Relaxed surfaces of TcIr3 (P63/mmc)

Miller indices refer to the conventional cell with roughly a = 5.5 Å, c = 4.4 Å. A slab's termination, or an adsorbate's site, needn't be the most stable one. Unless it was free, the lattice is the bulk crystal's, which may come from another functional.

A (0001) slab (12 Ir and 4 Tc atoms), relaxed in RPBE:
16
Lattice="5.5342 0 0 -2.7671 4.7928 0 0 0 21.0395" pbc="T T F"
Ir 1.429 0.825 7.27
Ir 4.106 0.825 7.27
Ir 2.767 3.143 7.27
Tc 0 3.195 7.277
Ir 0 1.591 9.425
Tc 2.767 1.598 9.405
Ir -1.389 3.997 9.425
Ir 1.389 3.997 9.425
Ir 1.378 0.796 11.614
Ir 4.156 0.796 11.614
Tc 0 3.195 11.635
Ir 2.767 3.202 11.614
Ir 0 1.65 13.77
Tc 2.767 1.598 13.762
Ir -1.338 3.968 13.77
Ir 1.338 3.968 13.77

A (0001) slab with O added as an adsorbate (36 Ir, 1 O and 12 Tc atoms), relaxed in RPBE with the first 24 atoms held:
49
Lattice="0 9.5856 0 -8.3014 4.7928 0 0 0 21.0395" pbc="T T F"
Ir -1.429 0.825 6.02
Ir -2.767 3.143 6.02
Tc -5.534 3.195 6.027
Tc 0 3.195 6.027
Ir -6.873 5.618 6.02
Ir -4.196 5.618 6.02
Ir -1.338 5.618 6.02
Ir -5.534 7.936 6.02
Ir 0 7.936 6.02
Tc -2.767 7.988 6.027
Ir -6.963 10.41 6.02
Ir -4.106 10.41 6.02
Tc -2.767 1.598 8.155
Ir 0 1.591 8.175
Ir -6.923 3.997 8.175
Ir -4.145 3.997 8.175
Ir -1.389 3.997 8.175
Tc -5.534 6.39 8.155
Ir -2.767 6.384 8.175
Tc 0 6.39 8.155
Ir -6.912 8.79 8.175
Ir -4.156 8.79 8.175
Ir -1.378 8.79 8.175
Ir -5.534 11.177 8.175
Ir -6.913 5.594 10.342
Ir -4.155 5.594 10.342
Ir -5.534 7.983 10.342
Ir -1.369 0.798 10.367
Tc -5.534 3.212 10.386
Ir -2.773 3.208 10.367
Ir -1.398 5.59 10.367
Tc -8.286 7.979 10.386
Tc -2.782 7.979 10.386
Ir -6.909 10.372 10.367
Ir -4.159 10.372 10.367
Ir -8.295 12.794 10.367
Tc -2.767 1.598 12.505
Ir -6.873 3.969 12.518
Ir -4.196 3.969 12.518
Ir -1.338 3.968 12.505
Ir -8.3 6.442 12.518
Ir -2.768 6.442 12.518
Tc 0 6.39 12.505
Ir -6.962 8.76 12.518
Ir -4.107 8.76 12.518
Ir -1.429 8.76 12.505
Ir -5.534 11.236 12.505
Tc -5.534 6.39 13.16
O -5.534 6.39 14.825

A (0001) slab with O added as an adsorbate (36 Ir, 1 O and 12 Tc atoms), relaxed in RPBE with the first 24 atoms held:
49
Lattice="0 9.5856 0 -8.3014 4.7928 0 0 0 21.0395" pbc="T T F"
Ir -1.429 0.825 6.02
Ir -2.767 3.143 6.02
Tc -5.534 3.195 6.027
Tc 0 3.195 6.027
Ir -6.873 5.618 6.02
Ir -4.196 5.618 6.02
Ir -1.338 5.618 6.02
Ir -5.534 7.936 6.02
Ir 0 7.936 6.02
Tc -2.767 7.988 6.027
Ir -6.963 10.41 6.02
Ir -4.106 10.41 6.02
Tc -2.767 1.598 8.155
Ir 0 1.591 8.175
Ir -6.923 3.997 8.175
Ir -4.145 3.997 8.175
Ir -1.389 3.997 8.175
Tc -5.534 6.39 8.155
Ir -2.767 6.384 8.175
Tc 0 6.39 8.155
Ir -6.912 8.79 8.175
Ir -4.156 8.79 8.175
Ir -1.378 8.79 8.175
Ir -5.534 11.177 8.175
Ir -1.397 0.807 10.347
Tc -5.521 3.188 10.379
Ir -2.767 3.189 10.367
Tc -0.001 3.178 10.404
Ir -6.938 5.599 10.376
Ir -4.146 5.584 10.373
Ir -1.391 5.586 10.352
Ir -5.534 7.997 10.352
Tc -2.753 7.997 10.404
Ir -0.017 8.002 10.376
Ir -6.909 10.384 10.373
Ir -4.145 10.387 10.367
Ir -6.836 3.947 12.507
Ir -4.171 3.959 12.528
Ir -1.332 4.029 12.511
Tc -5.557 6.395 12.514
Ir -2.753 6.429 12.516
Tc -0.016 6.407 12.514
Ir -4.156 8.725 12.511
Ir -6.944 8.756 12.516
Ir -5.515 11.218 12.528
Tc -2.847 1.644 12.583
Ir -8.215 6.436 12.591
Ir -1.38 8.689 12.591
O -1.466 0.847 13.754

A (0001) slab (36 Ir and 12 Tc atoms), relaxed in RPBE with the first 24 atoms held:
48
Lattice="0 9.5856 0 -8.3014 4.7928 0 0 0 21.0395" pbc="T T F"
Ir -1.429 0.825 6.02
Ir -2.767 3.143 6.02
Tc -5.534 3.195 6.027
Tc 0 3.195 6.027
Ir -6.873 5.618 6.02
Ir -4.196 5.618 6.02
Ir -1.338 5.618 6.02
Ir -5.534 7.936 6.02
Ir 0 7.936 6.02
Tc -2.767 7.988 6.027
Ir -6.963 10.41 6.02
Ir -4.106 10.41 6.02
Tc -2.767 1.598 8.155
Ir 0 1.591 8.175
Ir -6.923 3.997 8.175
Ir -4.145 3.997 8.175
Ir -1.389 3.997 8.175
Tc -5.534 6.39 8.155
Ir -2.767 6.384 8.175
Tc 0 6.39 8.155
Ir -6.912 8.79 8.175
Ir -4.156 8.79 8.175
Ir -1.378 8.79 8.175
Ir -5.534 11.177 8.175
Ir -1.38 0.796 10.367
Tc -5.534 3.195 10.393
Ir -2.767 3.2 10.367
Tc 0 3.195 10.393
Ir -6.922 5.589 10.366
Ir -4.147 5.589 10.366
Ir -1.387 5.589 10.367
Ir -5.534 7.992 10.366
Tc -2.767 7.988 10.393
Ir 0 7.993 10.367
Ir -6.914 10.382 10.367
Ir -4.155 10.382 10.367
Tc -2.767 1.598 12.524
Ir 0 1.648 12.523
Ir -6.874 3.969 12.523
Ir -4.194 3.969 12.523
Ir -1.34 3.969 12.523
Tc -5.534 6.39 12.523
Ir -2.767 6.44 12.523
Tc 0 6.39 12.524
Ir -6.961 8.762 12.523
Ir -4.107 8.762 12.523
Ir -1.428 8.761 12.523
Ir -5.534 11.234 12.523

A (0001) slab with CO added as an adsorbate (1 C, 36 Ir, 1 O and 12 Tc atoms), relaxed in RPBE with the first 24 atoms held:
50
Lattice="0 9.5856 0 -8.3014 4.7928 0 0 0 21.0395" pbc="T T F"
Ir -1.429 0.825 6.02
Ir -2.767 3.143 6.02
Tc -5.534 3.195 6.027
Tc 0 3.195 6.027
Ir -6.873 5.618 6.02
Ir -4.196 5.618 6.02
Ir -1.338 5.618 6.02
Ir -5.534 7.936 6.02
Ir 0 7.936 6.02
Tc -2.767 7.988 6.027
Ir -6.963 10.41 6.02
Ir -4.106 10.41 6.02
Tc -2.767 1.598 8.155
Ir 0 1.591 8.175
Ir -6.923 3.997 8.175
Ir -4.145 3.997 8.175
Ir -1.389 3.997 8.175
Tc -5.534 6.39 8.155
Ir -2.767 6.384 8.175
Tc 0 6.39 8.155
Ir -6.912 8.79 8.175
Ir -4.156 8.79 8.175
Ir -1.378 8.79 8.175
Ir -5.534 11.177 8.175
Ir -1.374 0.794 10.363
Tc -5.535 3.196 10.373
Ir -2.771 3.207 10.368
Ir -6.903 5.578 10.384
Ir -4.152 5.589 10.364
Ir -1.375 5.599 10.366
Tc -8.298 7.982 10.391
Ir -5.536 7.977 10.366
Tc -2.761 7.988 10.391
Ir -6.916 10.386 10.364
Ir -4.163 10.382 10.368
Ir -8.283 12.774 10.384
Tc -2.761 1.594 12.515
Ir -0.016 1.666 12.519
Ir -4.167 3.964 12.51
Ir -1.347 3.97 12.515
Tc -5.515 6.429 12.521
Ir -2.774 6.445 12.52
Tc -0.024 6.354 12.523
Ir -6.967 8.765 12.52
Ir -4.113 8.768 12.515
Ir -1.452 8.767 12.518
Ir -5.515 11.211 12.51
Ir -6.929 4.002 12.725
C -6.879 13.548 14.587
O -6.855 13.527 15.748

A (0001) slab with CO added as an adsorbate (1 C, 36 Ir, 1 O and 12 Tc atoms), relaxed in RPBE with the first 24 atoms held:
50
Lattice="0 9.5856 0 -8.3014 4.7928 0 0 0 21.0395" pbc="T T F"
Ir -1.429 0.825 6.02
Ir -2.767 3.143 6.02
Tc -5.534 3.195 6.027
Tc 0 3.195 6.027
Ir -6.873 5.618 6.02
Ir -4.196 5.618 6.02
Ir -1.338 5.618 6.02
Ir -5.534 7.936 6.02
Ir 0 7.936 6.02
Tc -2.767 7.988 6.027
Ir -6.963 10.41 6.02
Ir -4.106 10.41 6.02
Tc -2.767 1.598 8.155
Ir 0 1.591 8.175
Ir -6.923 3.997 8.175
Ir -4.145 3.997 8.175
Ir -1.389 3.997 8.175
Tc -5.534 6.39 8.155
Ir -2.767 6.384 8.175
Tc 0 6.39 8.155
Ir -6.912 8.79 8.175
Ir -4.156 8.79 8.175
Ir -1.378 8.79 8.175
Ir -5.534 11.177 8.175
Ir -6.93 5.585 10.349
Ir -4.139 5.585 10.35
Ir -5.535 8.001 10.35
Ir -1.368 0.795 10.373
Tc -5.535 3.204 10.388
Ir -2.773 3.211 10.373
Ir -1.4 5.588 10.373
Tc -8.294 7.984 10.388
Tc -2.775 7.984 10.388
Ir -6.907 10.372 10.373
Ir -4.162 10.372 10.373
Ir -8.297 12.796 10.373
Tc -2.768 1.597 12.513
Ir -0.018 1.647 12.516
Ir -4.186 3.954 12.516
Ir -1.346 3.972 12.517
Ir -2.75 6.44 12.516
Tc -0.001 6.39 12.513
Ir -6.97 8.777 12.516
Ir -4.1 8.777 12.516
Ir -1.422 8.765 12.517
Ir -5.535 11.227 12.517
Ir -6.884 13.54 12.516
Tc -5.534 6.39 12.671
C -5.534 6.391 14.619
O -5.536 6.39 15.78
